Relaxed point defects in CuCd2GaTe4 (I-42m)

Each is one defect in a periodic cell, named by the atoms that it adds and removes. Nearby atoms may have rearranged, and its site needn't be the most stable one. Unless it was free, the lattice is the bulk crystal's, which may come from another functional.

Ga in place of one Te atom (Cd12Cu6Ga7Te23, charge +2, atomic moments summing to 0.6 μB), relaxed in r2SCAN:
48
Lattice="3.1262 -9.3786 -6.3662 3.1262 9.3786 -6.3662 9.3786 -3.1262 6.3662" pbc="T T T"
Cd 6.248 -3.133 -9.632
Cd 9.679 -0.371 -9.105
Cd 5.924 3.421 -9.116
Te 4.668 -4.619 -7.831
Te 4.609 1.475 -7.752
Te 7.73 -1.675 -7.729
Ga 6.299 -6.188 -6.426
Cu 3.176 -3.083 -6.385
Cu 9.371 -3.153 -6.339
Ga 6.262 0.009 -6.281
Ga 12.524 -0.035 -6.271
Cu 9.397 3.121 -6.336
Ga 6.245 6.288 -6.303
Ga 4.492 -7.958 -5.777
Te 4.671 4.659 -4.959
Te 7.836 -4.688 -4.896
Te 14.04 -4.684 -4.945
Te 4.666 -1.587 -4.901
Te 10.889 -1.599 -4.91
Te 7.869 1.588 -4.925
Cd 9.42 -6.262 -3.19
Cd 12.445 -3.173 -3.194
Cd 6.281 -3.094 -3.183
Cd 9.382 0.009 -3.152
Cd 3.177 0.071 -3.211
Cd 6.299 3.168 -3.22
Te 10.966 -10.922 -1.459
Te 1.59 -1.521 -1.467
Te 4.761 1.585 -1.459
Te 10.999 1.552 -1.454
Te 7.874 -7.774 -1.356
Te 10.952 -4.727 -1.404
Te 4.765 -4.643 -1.357
Te 7.8 -1.527 -1.417
Te 7.792 4.747 -1.443
Cu 12.33 6.074 -0.173
Ga 9.373 3.118 -0.062
Ga 9.396 -3.097 -0.002
Cu 12.503 -0.006 -0.011
Cu 6.282 0.055 -0.04
Te 11.079 -7.826 1.424
Te 7.808 -4.695 1.419
Te 10.967 -1.518 1.437
Te 4.688 -1.418 1.414
Te 7.801 1.561 1.398
Cd 9.381 -6.261 3.13
Cd 6.231 -3.128 3.125
Cd 9.4 0.058 3.14

Ga in place of one Cu atom (Cd12Cu5Ga7Te24, charge +2), relaxed in r2SCAN:
48
Lattice="3.1262 -9.3786 -6.3662 3.1262 9.3786 -6.3662 9.3786 -3.1262 6.3662" pbc="T T T"
Ga 6.252 0.007 -12.723
Cd 6.337 -3.141 -9.507
Cd 9.406 -0.079 -9.491
Cd 6.175 3.164 -9.498
Te 4.653 -4.638 -7.81
Te 7.831 -1.581 -7.751
Te 4.668 1.582 -7.773
Ga 6.295 -6.202 -6.456
Cu 9.363 -3.143 -6.352
Cu 3.131 3.125 -6.368
Ga 6.246 0.01 -6.33
Ga 12.455 0.034 -6.281
Ga 6.295 6.211 -6.284
Te 4.706 -7.795 -4.891
Te 7.818 -4.679 -4.927
Te 14.053 -4.699 -4.893
Te 4.654 -1.59 -4.927
Te 10.899 -1.607 -4.93
Te 7.85 1.593 -4.944
Te 4.655 4.653 -4.931
Cd 9.383 -6.244 -3.188
Cd 6.246 -3.113 -3.182
Cd 9.352 -0.006 -3.191
Cd 3.157 0.065 -3.227
Cd 6.261 3.104 -3.197
Cd 12.414 3.097 -3.237
Cd 9.353 6.165 -3.228
Cd 12.465 -3.06 -3.129
Te 10.935 -10.93 -1.478
Te 1.561 -1.575 -1.472
Te 7.807 -7.803 -1.442
Te 4.703 -4.704 -1.435
Te 10.96 -4.716 -1.44
Te 7.785 -1.542 -1.438
Te 4.724 1.529 -1.43
Te 10.97 1.515 -1.442
Te 7.771 4.713 -1.434
Ga 9.342 3.08 -0.091
Cu 6.249 -6.262 -0.027
Cu 12.504 -6.225 -0.005
Ga 9.379 -3.114 -0.03
Cu 6.276 0.004 -0.004
Te 10.976 -7.769 1.428
Te 7.787 -4.714 1.377
Te 4.736 -1.524 1.439
Te 10.967 -1.542 1.402
Te 7.796 1.551 1.427
Cd 9.453 0.038 3.122

Ga in place of one Cd atom (Cd11Cu6Ga7Te24, charge +1), relaxed in r2SCAN:
48
Lattice="3.1262 -9.3786 -6.3662 3.1262 9.3786 -6.3662 9.3786 -3.1262 6.3662" pbc="T T T"
Cu 6.247 0.047 -12.682
Cd 6.244 -3.134 -9.55
Cd 9.406 -0.021 -9.517
Te 4.742 1.649 -7.912
Te 4.652 -4.67 -7.792
Te 7.842 -1.603 -7.8
Cu 9.387 -3.135 -6.367
Ga 12.531 -0.055 -6.354
Ga 6.304 0.024 -6.383
Cu 3.16 3.132 -6.43
Ga 6.197 6.246 -6.376
Ga 6.245 -6.205 -6.346
Cu 3.134 -3.154 -6.315
Te 4.665 -1.531 -4.963
Te 7.858 -4.665 -4.917
Te 14.092 -4.679 -4.935
Te 10.911 -1.598 -4.925
Te 7.839 1.61 -4.93
Te 4.653 4.645 -4.938
Te 4.604 -7.765 -4.819
Ga 3.131 -6.255 -3.181
Cd 9.414 -6.252 -3.174
Cd 12.5 -3.152 -3.198
Cd 6.245 -3.107 -3.232
Cd 3.118 0.028 -3.185
Cd 9.356 -0.012 -3.183
Cd 6.231 3.118 -3.155
Cd 12.482 3.147 -3.158
Cd 9.378 6.232 -3.195
Te 10.985 -10.974 -1.45
Te 4.64 -4.773 -1.541
Te 7.844 -7.808 -1.412
Te 10.993 -4.726 -1.399
Te 7.767 -1.564 -1.437
Te 1.52 -1.496 -1.417
Te 4.674 1.545 -1.39
Te 10.946 1.535 -1.447
Te 7.793 4.704 -1.434
Cu 6.231 -6.263 -0.054
Ga 9.381 -3.127 -0.008
Cu 6.249 -0.003 0.001
Ga 9.372 3.119 -0.001
Te 7.782 -4.734 1.392
Te 4.698 -1.563 1.407
Te 10.994 -1.531 1.384
Te 7.791 1.53 1.428
Te 11.04 -7.864 1.546
Cd 9.402 -0.004 3.153

Ga in place of one Cd atom (Cd11Cu6Ga7Te24, charge -1), loosely relaxed in r2SCAN:
48
Lattice="3.1262 -9.3786 -6.3662 3.1262 9.3786 -6.3662 9.3786 -3.1262 6.3662" pbc="T T T"
Ga 5.923 3.075 -9.66
Cd 6.273 -3.092 -9.521
Te 4.708 -4.698 -7.833
Te 7.834 -1.553 -7.76
Te 4.771 1.524 -7.581
Ga 6.353 -6.321 -6.442
Cu 9.398 -3.103 -6.371
Cu 3.167 -9.291 -6.295
Cu 3.137 3.085 -6.328
Ga 6.197 -0.111 -6.171
Te 7.878 -4.685 -4.957
Te 4.659 -7.641 -4.94
Te 14.103 -4.619 -4.902
Te 10.968 -1.562 -4.926
Te 7.909 1.548 -4.934
Te 4.667 4.68 -4.91
Te 4.64 -1.805 -4.801
Cd 6.136 -9.316 -3.237
Cd 9.418 -6.253 -3.192
Cd 3.146 -0.071 -3.181
Cd 6.342 3.129 -3.245
Cd 6.236 -3.342 -3.083
Cd 12.603 -3.001 -3.099
Cd 9.393 -0.015 -3.149
Te 7.758 -7.782 -1.511
Te 4.53 -4.847 -1.459
Te 10.984 -4.649 -1.487
Te 4.831 1.483 -1.549
Te 10.95 -10.926 -1.405
Te 7.791 -1.602 -1.448
Te 1.51 -1.532 -1.396
Te 11.001 1.534 -1.412
Te 7.82 4.727 -1.44
Cu 6.216 -6.263 -0.072
Cu 12.545 -6.24 -0.105
Ga 9.35 -9.296 -0.018
Ga 3.132 -3.145 -0.012
Ga 9.387 -3.145 0.002
Cu 6.272 -0.03 -0.022
Ga 9.421 3.16 0.008
Te 10.869 -7.605 1.247
Te 7.737 -4.683 1.397
Te 4.672 -1.505 1.422
Te 7.824 1.535 1.406
Te 10.963 -1.59 1.459
Cd 9.354 -6.216 3.156
Cd 6.253 -3.061 3.177
Cd 9.386 -0.016 3.184

Cd in place of one Cu atom (Cd33Cu15Ga16Te64, charge +1), relaxed in r2SCAN:
128
Lattice="12.5048 12.5048 0 -12.5048 12.5048 0 0 12.5048 12.7323" pbc="T T T"
Cd 0.001 0.002 0.001
Cu 0.005 6.278 0.004
Ga -3.124 9.379 0.007
Cu -6.235 12.508 0.001
Cu -0.001 12.512 0.001
Cu 6.236 12.513 0
Ga 3.125 15.631 0.005
Ga 9.32 15.695 0.037
Cu -0.002 18.743 0.001
Cu 6.252 18.763 0.012
Ga 3.189 21.817 0.035
Te -1.539 4.735 1.425
Te -4.706 7.794 1.436
Te 1.552 7.804 1.437
Te -7.771 10.958 1.423
Te -1.533 10.967 1.427
Te 4.713 10.967 1.429
Te -4.701 14.046 1.434
Te 1.546 14.047 1.432
Te 7.781 14.055 1.429
Te -7.763 17.24 1.437
Te -1.538 17.21 1.43
Te 4.717 17.218 1.43
Te -4.732 20.273 1.447
Te 1.551 20.277 1.429
Te -10.83 14.179 1.561
Te -1.672 23.338 1.558
Cd 3.124 6.252 3.185
Cd -0.008 9.37 3.182
Cd 6.235 9.373 3.184
Cd -3.122 12.49 3.182
Cd 3.126 12.499 3.182
Cd 9.316 12.55 3.241
Cd -6.243 15.615 3.185
Cd 0.001 15.618 3.182
Cd 6.236 15.631 3.194
Cd 12.446 15.683 3.239
Cd -3.116 18.737 3.186
Cd 3.14 18.735 3.196
Cd 9.37 18.761 3.195
Cd 0.054 21.812 3.236
Cd 6.261 21.863 3.194
Cd 3.193 24.948 3.239
Te -1.59 7.84 4.939
Te -4.673 10.922 4.932
Te 1.581 10.919 4.929
Te -1.595 14.094 4.935
Te 4.659 14.09 4.941
Te -10.917 17.183 4.945
Te -4.673 17.173 4.934
Te 1.578 17.171 4.933
Te 7.831 17.173 4.933
Te -7.846 20.343 4.942
Te 4.661 20.344 4.94
Te -4.686 23.413 4.947
Te 1.582 23.424 4.949
Te -7.833 14.102 4.953
Te -1.599 20.334 4.952
Te -1.595 26.598 4.96
Ga -0.002 12.505 6.345
Cu 3.124 9.384 6.36
Ga 6.251 12.51 6.368
Cu -3.124 15.638 6.36
Cu 3.134 15.644 6.361
Cu 9.37 15.643 6.374
Ga -6.252 18.758 6.366
Ga 0.008 18.759 6.366
Ga 6.252 18.757 6.365
Ga 12.497 18.756 6.366
Cu -3.124 21.889 6.377
Cu 3.134 21.884 6.372
Cu 9.369 21.881 6.357
Ga 0 25.009 6.389
Ga 6.254 25.006 6.367
Cu 3.125 28.142 6.376
Te -1.584 10.917 7.781
Te -4.67 14.099 7.783
Te 1.594 14.093 7.775
Te -7.83 17.173 7.799
Te -1.584 17.185 7.789
Te 4.674 17.174 7.8
Te -10.907 20.331 7.782
Te -4.66 20.342 7.794
Te 1.592 20.347 7.794
Te 7.842 20.342 7.793
Te -7.821 23.415 7.79
Te -1.579 23.423 7.808
Te 4.672 23.429 7.799
Te -4.66 26.593 7.795
Te 1.592 26.597 7.8
Te -1.579 29.675 7.8
Cd 3.183 12.549 9.495
Cd 0.062 15.686 9.496
Cd 9.361 18.731 9.536
Cd 3.135 18.761 9.538
Cd 12.445 21.805 9.491
Cd 6.241 21.863 9.536
Cd 9.315 24.945 9.495
Cd -6.237 28.136 9.539
Cd 6.246 28.12 9.55
Cd 3.116 31.239 9.547
Cd -3.121 18.757 9.551
Cd -6.237 21.878 9.55
Cd 0.01 21.875 9.555
Cd -3.127 25.002 9.553
Cd 3.122 24.995 9.553
Cd -0.002 28.124 9.553
Te -1.673 14.178 11.17
Te -10.84 23.334 11.171
Te -4.74 17.241 11.298
Te 1.543 17.24 11.311
Te -7.775 20.273 11.287
Te -1.544 20.304 11.301
Te 4.707 20.3 11.297
Te -4.712 23.469 11.306
Te 1.534 23.473 11.309
Te 7.766 23.465 11.308
Te -7.779 26.555 11.301
Te -1.547 26.55 11.301
Te 4.701 26.553 11.299
Te -4.72 29.723 11.304
Te 1.534 29.717 11.305
Te -1.556 32.78 11.302
Ga 3.19 15.693 12.695
Cu 6.252 18.764 12.721
Ga 9.311 21.818 12.696
Ga 3.128 21.887 12.727
Ga -3.127 28.134 12.728

One Cu vacancy (Cd32Cu15Ga16Te64, charge -1), relaxed in r2SCAN:
127
Lattice="12.5048 12.5048 0 -12.5048 12.5048 0 0 12.5048 12.7323" pbc="T T T"
Cu 0 6.249 0
Ga 3.128 9.38 0.007
Cu -6.267 12.512 -0.001
Cu -0.001 12.511 0.002
Cu 6.267 12.514 0.002
Ga -9.374 15.638 0.049
Ga -3.127 15.632 0.006
Cu -0.001 18.777 0.001
Cu 6.252 18.764 0.012
Ga -3.126 21.883 0.05
Te -1.512 23.482 1.341
Te -1.541 4.704 1.421
Te -4.701 7.797 1.438
Te 1.544 7.796 1.437
Te -7.796 10.955 1.421
Te -1.537 10.964 1.43
Te 4.72 10.971 1.431
Te -10.963 14.033 1.352
Te -4.708 14.044 1.436
Te 1.548 14.048 1.435
Te 7.815 14.054 1.429
Te -7.768 17.242 1.436
Te -1.532 17.22 1.431
Te 4.715 17.213 1.432
Te -4.724 20.283 1.443
Te 1.556 20.307 1.429
Cd -9.408 12.544 3.129
Cd -12.457 15.582 3.126
Cd -0.054 21.903 3.129
Cd -3.086 24.942 3.129
Cd -3.109 6.235 3.177
Cd -6.262 9.381 3.176
Cd -0.001 9.369 3.19
Cd -3.124 12.498 3.19
Cd 3.128 12.493 3.191
Cd -6.26 15.622 3.186
Cd -0.007 15.62 3.19
Cd 6.259 15.604 3.176
Cd -9.379 18.746 3.189
Cd -3.123 18.753 3.188
Cd 3.116 18.753 3.178
Cd -6.254 21.875 3.189
Te -1.594 7.843 4.946
Te -4.669 10.918 4.939
Te 1.573 10.926 4.941
Te -7.849 14.084 4.931
Te -1.589 14.088 4.949
Te 4.656 14.094 4.946
Te -10.936 17.166 4.922
Te -4.67 17.171 4.934
Te 1.581 17.168 4.938
Te 7.833 17.173 4.928
Te -7.849 20.348 4.943
Te 4.662 20.343 4.936
Te -1.584 20.35 4.933
Te -4.668 23.434 4.925
Te 1.58 23.425 4.895
Te -1.59 26.594 4.902
Cu 9.388 15.628 6.347
Cu 3.119 21.898 6.348
Ga 0.001 25.009 6.328
Cu -3.118 9.393 6.386
Cu 3.122 9.388 6.372
Ga -6.253 12.511 6.364
Ga -0.004 12.503 6.402
Cu -9.383 15.634 6.358
Cu -3.125 15.637 6.372
Cu 3.116 15.628 6.386
Ga -12.5 18.755 6.363
Ga -6.253 18.758 6.363
Ga -0.006 18.758 6.365
Ga 6.253 18.756 6.365
Cu -3.124 21.894 6.361
Ga -6.255 25.004 6.366
Te -1.579 10.921 7.838
Te -4.66 14.086 7.797
Te 1.586 14.088 7.829
Te -7.835 17.17 7.791
Te -1.572 17.171 7.806
Te 4.673 17.174 7.803
Te -10.923 20.345 7.798
Te -4.661 20.347 7.787
Te 1.592 20.347 7.787
Te 7.842 20.342 7.797
Te -7.84 23.435 7.808
Te -1.574 23.433 7.791
Te 4.67 23.425 7.794
Te -4.659 26.598 7.786
Te 1.586 26.591 7.784
Te -1.581 29.675 7.793
Cd -6.248 15.624 9.544
Cd -3.131 18.746 9.542
Cd -6.255 21.875 9.542
Cd 0 21.875 9.543
Cd -3.131 24.997 9.542
Cd 3.122 25.003 9.543
Cd 0.005 28.126 9.544
Cd 3.124 31.252 9.542
Cd -3.101 12.548 9.597
Cd -0.051 15.589 9.601
Cd 3.11 18.741 9.554
Cd -12.45 21.901 9.6
Cd 6.264 21.888 9.556
Cd -9.423 24.945 9.604
Cd -6.258 28.112 9.556
Cd -3.117 31.257 9.554
Te -4.742 17.243 11.295
Te 1.538 17.212 11.31
Te -7.777 20.276 11.286
Te -1.544 20.298 11.293
Te 4.703 20.303 11.293
Te -4.722 23.474 11.302
Te 1.534 23.471 11.305
Te 7.795 23.466 11.311
Te 4.709 26.549 11.295
Te -7.812 26.556 11.301
Te -1.547 26.551 11.297
Te -4.717 29.721 11.302
Te 1.531 29.726 11.302
Te -1.554 32.81 11.301
Te -1.541 14.033 11.373
Te -10.994 23.48 11.39
Ga -3.131 15.638 12.677
Cu 6.253 18.767 12.725
Ga -9.376 21.879 12.676
Ga -3.128 21.883 12.724
Ga 3.127 28.137 12.725

Cu in place of one Cd atom (Cd31Cu17Ga16Te64, charge -1), relaxed in r2SCAN:
128
Lattice="12.5048 12.5048 0 -12.5048 12.5048 0 0 12.5048 12.7323" pbc="T T T"
Ga 3.119 9.38 0.006
Ga 9.387 9.394 0.008
Cu 6.26 12.526 0.002
Ga -3.071 3.167 0.063
Cu -0.038 6.21 0.062
Cu -12.469 12.57 0.067
Ga -9.435 15.593 0.072
Te -4.694 7.79 1.438
Te 1.551 7.787 1.438
Te -7.799 10.983 1.435
Te -1.536 10.967 1.425
Te 4.723 10.97 1.424
Te -4.709 14.056 1.433
Te 1.552 14.052 1.432
Te 7.813 14.051 1.433
Te -7.798 17.226 1.424
Te -1.536 17.225 1.426
Te 4.72 17.22 1.427
Te -4.706 20.308 1.432
Te 1.549 20.311 1.433
Te -1.541 23.49 1.433
Te -1.418 4.593 1.555
Te -11.087 14.175 1.579
Cd -3.062 6.204 3.139
Cd -9.439 12.542 3.143
Cd -0.009 9.354 3.184
Cd -3.129 12.495 3.181
Cd 3.138 12.497 3.187
Cd -6.279 15.631 3.179
Cd -0.003 15.625 3.182
Cd 6.27 15.621 3.181
Cu 12.495 15.634 3.18
Cd -9.424 18.686 3.219
Cd -3.129 18.755 3.186
Cd 3.133 18.756 3.18
Cd -6.259 21.874 3.192
Cd 0.001 21.899 3.183
Cd 6.248 21.876 3.175
Cd -3.081 25.063 3.224
Te -11.049 17.053 4.799
Te -1.468 26.724 4.799
Te -1.597 7.833 4.94
Te -4.674 10.923 4.937
Te 1.577 10.924 4.932
Te -7.86 14.093 4.933
Te -1.595 14.097 4.94
Te 4.665 14.101 4.941
Te -4.681 17.177 4.932
Te 1.581 17.18 4.934
Te 7.848 17.184 4.922
Te -7.862 20.335 4.928
Te -1.593 20.356 4.937
Te 4.662 20.351 4.942
Te -4.663 23.44 4.921
Te 1.585 23.438 4.934
Cu -9.432 15.676 6.301
Ga -12.466 18.707 6.299
Ga -0.034 25.073 6.296
Cu -3.07 28.118 6.299
Cu -3.118 9.388 6.373
Cu 3.127 9.383 6.366
Ga -6.259 12.523 6.359
Ga 0.004 12.513 6.371
Cu -3.129 15.646 6.37
Cu 3.131 15.644 6.375
Ga -6.268 18.764 6.365
Ga -0.004 18.767 6.367
Ga 6.264 18.754 6.356
Cu -3.13 21.901 6.371
Cu 3.125 21.898 6.37
Ga -6.24 25.016 6.367
Te -1.572 10.929 7.81
Te -4.661 14.098 7.801
Te 1.594 14.098 7.804
Te -7.852 17.166 7.775
Te -1.577 17.18 7.807
Te 4.681 17.181 7.807
Te -10.917 20.333 7.779
Te -4.666 20.344 7.793
Te 1.591 20.345 7.8
Te 7.845 20.346 7.795
Te -7.829 23.434 7.799
Te -1.569 23.448 7.781
Te 4.679 23.435 7.802
Te -4.637 26.614 7.765
Te 1.592 26.607 7.771
Te -1.574 29.679 7.778
Cd -6.25 15.645 9.55
Cd -9.381 18.751 9.533
Cd -6.252 21.877 9.547
Cd -0.018 21.876 9.549
Cd -3.134 25 9.53
Cd 3.108 25.015 9.535
Cd -6.246 28.106 9.547
Cd 0.004 28.13 9.526
Cd -3.114 31.242 9.536
Cd -3.115 12.514 9.566
Cd 0.004 15.627 9.573
Cd 3.11 18.731 9.565
Cd -3.138 18.752 9.559
Cd -12.478 21.877 9.553
Cd 6.259 21.879 9.551
Cd -9.378 24.997 9.563
Te -1.539 14.053 11.321
Te -4.703 17.218 11.321
Te 1.528 17.219 11.332
Te -7.803 20.303 11.294
Te -1.54 20.282 11.317
Te 4.703 20.306 11.296
Te -10.983 23.497 11.331
Te -4.721 23.478 11.299
Te 1.531 23.475 11.298
Te 7.788 23.478 11.307
Te -7.817 26.565 11.311
Te -1.548 26.557 11.287
Te 4.705 26.558 11.292
Te -4.719 29.727 11.297
Te 1.531 29.731 11.297
Te -1.549 32.813 11.292
Cu -6.248 18.769 12.73
Cu 6.25 18.766 12.731
Ga -9.377 21.899 12.727
Ga -3.129 21.882 12.722
Cu -6.261 25.024 12.727
Cu -0.001 25.021 12.728
Ga -3.127 28.14 12.724
Ga 3.127 28.146 12.724
Cu 0 31.281 12.729
